Relaxed crystal structures

TaWO5 (C2/c), relaxed in r2SCAN+U:
{"group": "C2/c", "cell": {"a": 8.41, "b": 6.267, "c": 7.117, "beta": 114.77}, "sites": [["Ta", "4e", 0, 0.4714, 0.25], ["W", "4a", 0, 0, 0], ["O", "4e", 0, 0.1437, 0.25], ["O", "8f", 0.0148, 0.3159, 0.9545], ["O", "8f", 0.244, 0.0287, 0.6309]]}

Tl2WO6 (P2/c), relaxed in r2SCAN+U:
{"group": "P2/c", "cell": {"a": 7.526, "b": 5.257, "c": 12.054, "beta": 97.69}, "sites": [["Tl", "2e", 0, 0.7723, 0.25], ["Tl", "2f", 0.5, 0.7098, 0.25], ["Tl", "4g", 0.2204, 0.2435, 0.0971], ["W", "4g", 0.2724, 0.26, 0.3963], ["O", "4g", 0.1546, 0.5444, 0.4377], ["O", "4g", 0.4966, 0.4039, 0.3874], ["O", "4g", 0.3083, 0.0174, 0.2798], ["O", "4g", 0.3361, 0.1091, 0.5293], ["O", "4g", 0.0357, 0.0856, 0.3744], ["O", "4g", 0.2175, 0.5042, 0.2367]]}

WTeO6 (R-3), relaxed in r2SCAN+U:
{"group": "R-3", "cell": {"a": 5.065, "c": 13.117}, "sites": [["Te", "3a", 0, 0, 0], ["W", "3b", 0, 0, 0.5], ["O", "18f", 0.6049, 0.0004, 0.2497]]}

Tl2WO6 (P321), relaxed in r2SCAN+U:
{"group": "P321", "cell": {"a": 9.11, "c": 10.02}, "sites": [["Tl", "3e", 0.2794, 0, 0], ["Tl", "3f", 0.2796, 0, 0.5], ["Tl", "6g", 0.0391, 0.6365, 0.2535], ["W", "2c", 0, 0, 0.2452], ["W", "2d", "1/3", "2/3", 0.522], ["W", "2d", "1/3", "2/3", 0.9736], ["O", "6g", 0.0686, 0.8703, 0.858], ["O", "6g", 0.0759, 0.878, 0.3584], ["O", "6g", 0.1314, 0.5467, 0.8821], ["O", "6g", 0.1422, 0.528, 0.392], ["O", "6g", 0.2088, 0.7432, 0.6129], ["O", "6g", 0.2293, 0.4698, 0.1024]]}

WTeO6 (P21/c), relaxed in r2SCAN+U:
{"group": "P2_1/c", "cell": {"a": 7.296, "b": 5.048, "c": 5.248, "beta": 93.18}, "sites": [["Te", "2a", 0, 0, 0], ["W", "2b", 0.5, 0, 0], ["O", "4e", 0.7506, 0.1089, 0.001], ["O", "4e", 0.0632, 0.1884, 0.3108], ["O", "4e", 0.4516, 0.3025, 0.1961]]}

WTeO6 (Imma), relaxed in r2SCAN+U:
{"group": "Imma", "cell": {"a": 7.23, "b": 7.11, "c": 10.156}, "sites": [["Te", "4a", 0, 0, 0], ["W", "4c", 0.25, 0.25, 0.25], ["O", "4e", 0, 0.25, 0.9282], ["O", "4e", 0, 0.25, 0.3071], ["O", "16j", 0.1876, 0.0612, 0.1247]]}

WTeO6 (P-3m1), relaxed in r2SCAN+U:
{"group": "P-3m1", "cell": {"a": 7.241, "c": 7.4}, "sites": [["Te", "3e", 0.5, 0, 0], ["W", "3f", 0.5, 0, 0.5], ["O", "6i", 0.7958, 0.2042, 0.9541], ["O", "6i", 0.5336, 0.4664, 0.2496], ["O", "6i", 0.7879, 0.2121, 0.5359]]}

WTeO6 (P2/c), relaxed in r2SCAN+U:
{"group": "P2/c", "cell": {"a": 14.513, "b": 5.066, "c": 5.282, "beta": 93.31}, "sites": [["Te", "4g", 0.1243, 0.2492, 0.2495], ["W", "4g", 0.3746, 0.2577, 0.2976], ["O", "2e", 0, 0.3775, 0.25], ["O", "2f", 0.5, 0.3425, 0.25], ["O", "4g", 0.2497, 0.1403, 0.2527], ["O", "4g", 0.0932, 0.0604, 0.9395], ["O", "4g", 0.1561, 0.4413, 0.5583], ["O", "4g", 0.3999, 0.9423, 0.0703], ["O", "4g", 0.3502, 0.5601, 0.4537]]}

WTeO6 (P21/c), relaxed in r2SCAN+U:
{"group": "P2_1/c", "cell": {"a": 14.528, "b": 5.063, "c": 5.281, "beta": 93.28}, "sites": [["Te", "2a", 0, 0, 0], ["Te", "2b", 0.5, 0, 0], ["W", "4e", 0.25, 0.0074, 0.0434], ["O", "4e", 0.3748, 0.108, -0.0004], ["O", "4e", 0.1252, 0.8896, 0.0019], ["O", "4e", 0.0315, 0.1906, 0.3087], ["O", "4e", 0.5313, 0.1904, 0.3088], ["O", "4e", 0.2246, 0.3085, 0.2016], ["O", "4e", 0.2751, 0.695, 0.8148]]}
